Relaxed structures: CuAu(101) on CaF2(111) (fluorite structure)

The metal film is strained to fit the substrate, and the learned potential PET-MAD placed it. DFT then relaxed the substrate's upper half and the film's two nearest planes, with the rest of the film rigid.

The substrate's slab alone (24 Ca and 48 F atoms), relaxed in r2SCAN+rVV10:
72
Lattice="-3.8298 6.6334 0 -9.5745 -9.9501 0 0 0 28.254" pbc="T T F"
F -9.57 -7.738 5.5
F -11.485 -4.422 5.5
F -7.655 -4.422 5.5
F -9.57 -1.105 5.5
F -5.74 -1.105 5.5
F -1.91 -1.105 5.5
F -7.655 2.212 5.5
F -3.825 2.212 5.5
Ca -9.573 -5.53 6.313
Ca -5.743 -5.53 6.313
Ca -11.488 -2.213 6.313
Ca -7.658 -2.213 6.313
Ca -3.829 -2.213 6.313
Ca -5.743 1.104 6.313
Ca -1.914 1.104 6.313
Ca -3.829 4.42 6.313
F -11.487 -6.634 7.116
F -7.657 -6.634 7.116
F -13.402 -3.317 7.116
F -9.572 -3.317 7.116
F -5.742 -3.317 7.116
F -7.657 0 7.116
F -3.827 0 7.116
F -5.742 3.316 7.116
F -9.574 -5.528 8.659
F -5.744 -5.528 8.659
F -11.489 -2.211 8.659
F -7.659 -2.211 8.659
F -3.829 -2.211 8.659
F -5.744 1.105 8.659
F -1.914 1.105 8.659
F -3.829 4.422 8.659
Ca -7.66 -6.633 9.454
Ca -9.575 -3.317 9.454
Ca -5.745 -3.317 9.454
Ca -7.66 0 9.454
Ca -3.83 0 9.454
Ca 0 0 9.454
Ca -5.745 3.317 9.454
Ca -1.915 3.317 9.454
F -9.572 -7.737 10.243
F -11.489 -4.423 10.242
F -7.66 -4.422 10.242
F -9.572 -1.103 10.246
F -5.747 -1.108 10.247
F -1.916 -1.109 10.246
F -7.659 2.211 10.246
F -3.83 2.21 10.244
F -9.573 -9.947 11.784
F -7.654 -6.626 11.789
F -9.572 -3.314 11.785
F -5.741 -3.331 11.788
F -7.659 0.015 11.79
F -3.834 0.005 11.786
F -5.745 3.305 11.79
F -1.915 3.315 11.787
Ca -9.57 -7.737 12.578
Ca -11.491 -4.421 12.575
Ca -7.665 -4.421 12.578
Ca -9.569 -1.102 12.579
Ca -5.744 -1.112 12.572
Ca -1.916 -1.106 12.573
Ca -7.655 2.209 12.586
Ca -3.826 2.209 12.582
F -9.583 -5.524 13.364
F -5.749 -5.532 13.41
F -11.476 -2.206 13.356
F -7.651 -2.206 13.351
F -3.834 -2.208 13.351
F -5.742 1.096 13.405
F -1.905 1.103 13.364
F -3.837 4.423 13.352

The strained film alone (32 Au and 32 Cu atoms), relaxed in r2SCAN+rVV10:
64
Lattice="-3.8298 6.6334 0 -9.5745 -9.9501 0 0 0 28.254" pbc="T T F"
Au -8.392 -6.378 16.025
Cu -6.117 -5.33 16.047
Au -8.151 -3.47 16.019
Au -12.466 -2.644 16.004
Cu -5.883 -2.426 16.049
Au -3.611 -1.379 16.013
Au -7.922 -0.571 16.032
Cu -5.65 0.478 16.04
Au -3.367 1.518 16.031
Au -7.671 2.359 16.042
Au -3.119 4.411 16.006
Cu -10.666 -7.411 16.055
Cu -10.422 -4.508 16.057
Cu -10.192 -1.618 16.059
Cu -1.333 -0.363 16.064
Cu -5.399 3.391 16.056
Cu -8.528 -7.822 18.238
Cu -8.291 -4.906 18.242
Cu -12.597 -4.08 18.231
Cu -3.748 -2.816 18.249
Cu -8.053 -2.01 18.248
Cu -3.502 0.062 18.244
Cu -7.813 0.895 18.245
Cu -3.266 2.977 18.241
Au -10.549 -5.963 18.276
Au -6.002 -3.89 18.258
Au -10.312 -3.06 18.278
Au -5.772 -0.973 18.258
Au -10.079 -0.149 18.264
Au -1.219 1.09 18.277
Au -5.526 1.917 18.266
Au -5.284 4.821 18.281
Cu -10.438 -7.413 20.466
Au -8.164 -6.376 20.466
Cu -5.89 -5.34 20.466
Cu -10.198 -4.511 20.466
Au -7.924 -3.474 20.466
Au -12.233 -2.645 20.466
Cu -5.651 -2.438 20.466
Cu -9.959 -1.609 20.466
Au -3.376 -1.401 20.466
Au -7.685 -0.572 20.466
Cu -1.103 -0.365 20.466
Cu -5.411 0.464 20.466
Au -3.137 1.501 20.466
Au -7.446 2.33 20.466
Cu -5.172 3.367 20.466
Au -2.898 4.403 20.466
Au -10.098 -8.952 22.682
Cu -7.824 -7.916 22.682
Au -9.859 -6.05 22.682
Cu -7.585 -5.014 22.682
Cu -11.893 -4.184 22.682
Au -5.311 -3.977 22.682
Au -9.619 -3.148 22.682
Cu -3.037 -2.941 22.682
Cu -7.346 -2.111 22.682
Au -5.072 -1.075 22.682
Au -9.38 -0.246 22.682
Cu -2.798 -0.038 22.682
Cu -7.106 0.791 22.682
Au -4.832 1.827 22.682
Cu -2.558 2.864 22.682
Au -4.593 4.729 22.682

The substrate's slab alone (24 Ca and 48 F atoms), relaxed in r2SCAN+rVV10:
72
Lattice="-3.8298 6.6334 0 -9.5745 -9.9501 0 0 0 28.254" pbc="T T F"
F -9.57 -7.738 5.5
F -11.485 -4.422 5.5
F -7.655 -4.422 5.5
F -9.57 -1.105 5.5
F -5.74 -1.105 5.5
F -1.91 -1.105 5.5
F -7.655 2.212 5.5
F -3.825 2.212 5.5
Ca -9.573 -5.53 6.313
Ca -5.743 -5.53 6.313
Ca -11.488 -2.213 6.313
Ca -7.658 -2.213 6.313
Ca -3.829 -2.213 6.313
Ca -5.743 1.104 6.313
Ca -1.914 1.104 6.313
Ca -3.829 4.42 6.313
F -11.487 -6.634 7.116
F -7.657 -6.634 7.116
F -13.402 -3.317 7.116
F -9.572 -3.317 7.116
F -5.742 -3.317 7.116
F -7.657 0 7.116
F -3.827 0 7.116
F -5.742 3.316 7.116
F -9.574 -5.528 8.659
F -5.744 -5.528 8.659
F -11.489 -2.211 8.659
F -7.659 -2.211 8.659
F -3.829 -2.211 8.659
F -5.744 1.105 8.659
F -1.914 1.105 8.659
F -3.829 4.422 8.659
Ca -7.66 -6.633 9.454
Ca -9.575 -3.317 9.454
Ca -5.745 -3.317 9.454
Ca -7.66 0 9.454
Ca -3.83 0 9.454
Ca 0 0 9.454
Ca -5.745 3.317 9.454
Ca -1.915 3.317 9.454
F -9.575 -7.739 10.252
F -11.489 -4.422 10.252
F -7.66 -4.422 10.252
F -9.575 -1.105 10.252
F -5.745 -1.105 10.252
F -1.915 -1.105 10.252
F -7.66 2.211 10.252
F -3.83 2.211 10.252
F -7.661 -6.636 11.797
F -9.576 -3.319 11.797
F -5.746 -3.319 11.797
F -7.661 -0.003 11.797
F -3.832 -0.003 11.797
F -0.002 -0.003 11.797
F -5.746 3.314 11.797
F -1.917 3.314 11.797
Ca -9.579 -7.741 12.597
Ca -11.494 -4.424 12.597
Ca -7.664 -4.424 12.597
Ca -9.579 -1.107 12.597
Ca -5.749 -1.107 12.597
Ca -1.919 -1.107 12.597
Ca -7.664 2.21 12.597
Ca -3.834 2.21 12.597
F -9.578 -5.53 13.413
F -5.748 -5.53 13.413
F -11.493 -2.214 13.413
F -7.663 -2.214 13.413
F -3.833 -2.214 13.413
F -5.748 1.103 13.413
F -1.919 1.103 13.413
F -3.833 4.42 13.413

The strained film alone (32 Au and 32 Cu atoms), relaxed in r2SCAN+rVV10:
64
Lattice="-3.8298 6.6334 0 -9.5745 -9.9501 0 0 0 28.254" pbc="T T F"
Au -8.12 -6.537 15.645
Au -7.881 -3.635 15.645
Au -12.189 -2.806 15.645
Au -3.333 -1.562 15.645
Au -7.641 -0.733 15.645
Au -3.093 1.34 15.645
Au -7.402 2.169 15.645
Au -2.854 4.242 15.645
Cu -10.409 -7.554 15.728
Cu -5.861 -5.481 15.728
Cu -10.17 -4.652 15.728
Cu -5.622 -2.579 15.728
Cu -9.931 -1.75 15.728
Cu -1.074 -0.506 15.728
Cu -5.383 0.323 15.728
Cu -5.143 3.225 15.728
Cu -8.047 -7.996 17.87
Au -10.085 -6.124 17.939
Cu -7.808 -5.094 17.87
Cu -12.117 -4.265 17.87
Au -5.538 -4.051 17.939
Au -9.846 -3.221 17.939
Cu -3.26 -3.021 17.87
Cu -7.569 -2.192 17.87
Au -5.298 -1.148 17.939
Au -9.607 -0.319 17.939
Cu -3.021 -0.119 17.87
Cu -7.329 0.71 17.87
Au -0.75 0.924 17.939
Au -5.059 1.754 17.939
Cu -2.781 2.783 17.87
Au -4.819 4.656 17.939
Cu -10.109 -7.579 20.119
Au -7.835 -6.543 20.119
Cu -5.561 -5.506 20.119
Cu -9.87 -4.677 20.119
Au -7.595 -3.641 20.119
Au -11.904 -2.812 20.119
Cu -5.322 -2.604 20.119
Cu -9.63 -1.775 20.119
Au -3.048 -1.568 20.119
Au -7.356 -0.739 20.119
Cu -0.774 -0.531 20.119
Cu -5.082 0.298 20.119
Au -2.808 1.334 20.119
Au -7.117 2.163 20.119
Cu -4.843 3.2 20.119
Au -2.569 4.236 20.119
Au -9.769 -9.119 22.335
Au -9.53 -6.217 22.335
Cu -7.256 -5.18 22.335
Cu -11.565 -4.351 22.335
Au -4.982 -4.144 22.335
Au -9.291 -3.315 22.335
Cu -7.017 -2.278 22.335
Cu -11.325 -1.449 22.335
Au -4.743 -1.242 22.335
Au -9.051 -0.413 22.335
Cu -2.469 -0.205 22.335
Cu -6.777 0.624 22.335
Au -4.503 1.66 22.335
Cu -2.229 2.697 22.335
Cu -6.538 3.526 22.335
Au -4.264 4.563 22.335
